Relaxed structures: Pm-3m SrZrO3(110) on F-43m GaAs(110)

1 cell of SrZrO3(110) on 1 of GaAs(110), with [001] along [1-10]; the film is strained by −3.5% and −3.5% in the plane and +2.7% along its normal. The learned potential PET-MAD placed the film on the substrate, for up to three pairs of terminations. DFT then relaxed up to 6 Å on each side of the interface, with the rest of the substrate held and the rest of the film rigid, and the same atoms of each slab alone.

The strained slab of Pm-3m SrZrO3(110) alone (21 O, 7 Sr and 7 Zr atoms), relaxed in r2SCAN+rVV10:
35
Lattice="3.9949 0 0 0 5.6497 0 0 0 33.6" pbc="T T F"
O 3.917 0.645 6.905
O 1.919 2.842 7.442
Zr 3.917 2.36 7.772
Sr 1.919 5.268 7.833
O 3.917 4.14 9.112
O 3.917 1.463 9.555
Zr 3.916 5.353 10.741
O 1.919 5.462 10.792
Sr 1.919 2.478 10.95
O 3.917 1.147 12.292
O 3.917 3.972 12.292
O 1.919 2.559 13.794
Zr 3.917 2.559 13.794
Sr 1.919 5.384 13.794
O 3.917 1.147 15.297
O 3.917 3.972 15.297
Sr 1.919 2.559 16.8
O 1.919 5.384 16.8
Zr 3.917 5.384 16.8
O 3.917 1.147 18.302
O 3.917 3.972 18.302
O 1.919 2.559 19.805
Zr 3.917 2.559 19.805
Sr 1.919 5.384 19.805
O 3.917 1.147 21.307
O 3.917 3.972 21.307
Sr 1.92 2.473 22.637
O 1.92 5.464 22.815
Zr 3.917 5.352 22.863
O 3.921 1.474 24.039
O 3.916 4.158 24.5
Zr 3.919 2.362 25.822
Sr 1.919 5.275 25.761
O 1.921 2.843 26.153
O 3.917 0.649 26.702
